Relaxed surfaces of Nb5Se4 (I4/m)

Miller indices refer to the conventional cell with roughly a = 10.0 Å, c = 3.5 Å. A slab's termination, or an adsorbate's site, needn't be the most stable one. Unless it was free, the lattice is the bulk crystal's, which may come from another functional.

A (110) slab with H added as an adsorbate (1 H, 20 Nb and 16 Se atoms), relaxed in RPBE with the first 18 atoms held:
37
Lattice="6.9353 0 0 1.7338 7.1071 0 0 0 26.7222" pbc="T T F"
Se 1.734 5.744 6.135
Se 5.201 5.744 6.135
Nb 1.734 0.641 6.623
Nb 5.201 0.641 6.623
Se 3.468 2.645 6.659
Se 6.935 2.645 6.659
Nb 3.468 4.859 8.076
Nb 6.935 4.859 8.076
Nb 1.734 7.069 8.648
Nb 5.201 7.069 8.648
Nb 1.734 2.293 8.82
Nb 5.201 2.293 8.82
Se 1.734 4.702 10.13
Se 5.201 4.702 10.13
Se 3.468 1.623 10.881
Se 6.935 1.623 10.881
Nb 3.468 6.698 10.93
Nb 6.935 6.698 10.93
Nb 3.48 0.443 13.321
Nb 6.918 0.422 13.31
Se 3.469 5.514 13.289
Se 6.938 5.495 13.334
Se 1.732 2.435 14.092
Se 5.204 2.403 14.082
Nb 1.828 4.823 15.303
Nb 5.12 4.83 15.323
Nb 1.737 0.086 15.576
Nb 6.936 7.099 15.63
Nb 3.504 2.271 16.131
Nb 6.889 2.314 16.129
Se 6.94 4.673 17.334
Se 3.465 4.477 17.47
Nb 5.027 6.587 17.635
Nb 1.911 6.583 17.754
Se 5.211 1.343 18.086
Se 1.715 1.553 18.116
H 1.998 6.094 19.51

A (110) slab with N added as an adsorbate (1 N, 20 Nb and 16 Se atoms), relaxed in RPBE with the first 18 atoms held:
37
Lattice="6.9353 0 0 1.7338 7.1071 0 0 0 26.7222" pbc="T T F"
Se 1.734 5.744 6.135
Se 5.201 5.744 6.135
Nb 1.734 0.641 6.623
Nb 5.201 0.641 6.623
Se 3.468 2.645 6.659
Se 6.935 2.645 6.659
Nb 3.468 4.859 8.076
Nb 6.935 4.859 8.076
Nb 1.734 7.069 8.648
Nb 5.201 7.069 8.648
Nb 1.734 2.293 8.82
Nb 5.201 2.293 8.82
Se 1.734 4.702 10.13
Se 5.201 4.702 10.13
Se 3.468 1.623 10.881
Se 6.935 1.623 10.881
Nb 3.468 6.698 10.93
Nb 6.935 6.698 10.93
Nb 6.933 0.44 13.346
Se 3.472 5.508 13.298
Se 6.925 5.507 13.266
Nb 3.463 0.455 13.363
Se 1.736 2.417 14.079
Se 5.197 2.409 14.074
Nb 1.68 4.803 15.216
Nb 5.244 4.834 15.254
Nb 1.738 0.006 15.636
Nb 5.195 0.016 15.631
Nb 3.463 2.277 16.129
Nb 6.927 2.319 16.104
Se 3.448 4.665 17.278
Se 6.934 4.649 17.351
Nb 5.189 6.639 17.674
Se 1.733 1.535 18.053
Se 5.19 1.525 18.071
Nb 1.744 6.562 18.229
N 1.744 6.216 19.897

A (110) slab with N added as an adsorbate (1 N, 20 Nb and 16 Se atoms), relaxed in RPBE with the first 18 atoms held:
37
Lattice="6.9353 0 0 1.7338 7.1071 0 0 0 26.7222" pbc="T T F"
Se 1.734 5.744 6.135
Se 5.201 5.744 6.135
Nb 1.734 0.641 6.623
Nb 5.201 0.641 6.623
Se 3.468 2.645 6.659
Se 6.935 2.645 6.659
Nb 3.468 4.859 8.076
Nb 6.935 4.859 8.076
Nb 1.734 7.069 8.648
Nb 5.201 7.069 8.648
Nb 1.734 2.293 8.82
Nb 5.201 2.293 8.82
Se 1.734 4.702 10.13
Se 5.201 4.702 10.13
Se 3.468 1.623 10.881
Se 6.935 1.623 10.881
Nb 3.468 6.698 10.93
Nb 6.935 6.698 10.93
Se 6.952 5.497 13.238
Se 3.463 5.594 13.322
Nb 3.572 0.487 13.38
Nb 6.838 0.487 13.381
Se 5.208 2.503 13.951
Se 1.728 2.392 14.14
Nb 1.69 4.833 15.201
Nb 5.252 4.822 15.162
Nb 1.723 0.034 15.73
Nb 6.949 7.089 15.679
Nb 3.598 2.237 16.073
Nb 6.809 2.331 16.096
Se 3.513 4.563 17.136
Se 6.912 4.802 17.391
Se 1.718 1.856 17.919
Nb 2.009 6.64 18.044
Nb 4.931 6.649 18.032
Se 5.215 1.347 18.173
N 3.468 6.418 19.268

A (110) slab (20 Nb and 16 Se atoms), relaxed in RPBE with the first 18 atoms held:
36
Lattice="6.9353 0 0 1.7338 7.1071 0 0 0 26.7222" pbc="T T F"
Se 1.734 5.744 6.135
Se 5.201 5.744 6.135
Nb 1.734 0.641 6.623
Nb 5.201 0.641 6.623
Se 3.468 2.645 6.659
Se 6.935 2.645 6.659
Nb 3.468 4.859 8.076
Nb 6.935 4.859 8.076
Nb 1.734 7.069 8.648
Nb 5.201 7.069 8.648
Nb 1.734 2.293 8.82
Nb 5.201 2.293 8.82
Se 1.734 4.702 10.13
Se 5.201 4.702 10.13
Se 3.468 1.623 10.881
Se 6.935 1.623 10.881
Nb 3.468 6.698 10.93
Nb 6.935 6.698 10.93
Nb 3.483 0.43 13.307
Nb 6.922 0.413 13.289
Se 3.475 5.508 13.319
Se 6.933 5.481 13.356
Se 1.73 2.445 14.077
Se 5.21 2.398 14.092
Nb 1.816 4.831 15.381
Nb 5.129 4.828 15.382
Nb 5.208 0.014 15.608
Nb 1.73 0.09 15.553
Nb 3.481 2.266 16.116
Nb 6.92 2.304 16.141
Se 6.936 4.611 17.42
Se 3.478 4.43 17.638
Nb 1.901 6.52 17.617
Nb 5.042 6.523 17.61
Se 5.214 1.303 18.082
Se 1.727 1.493 18.103
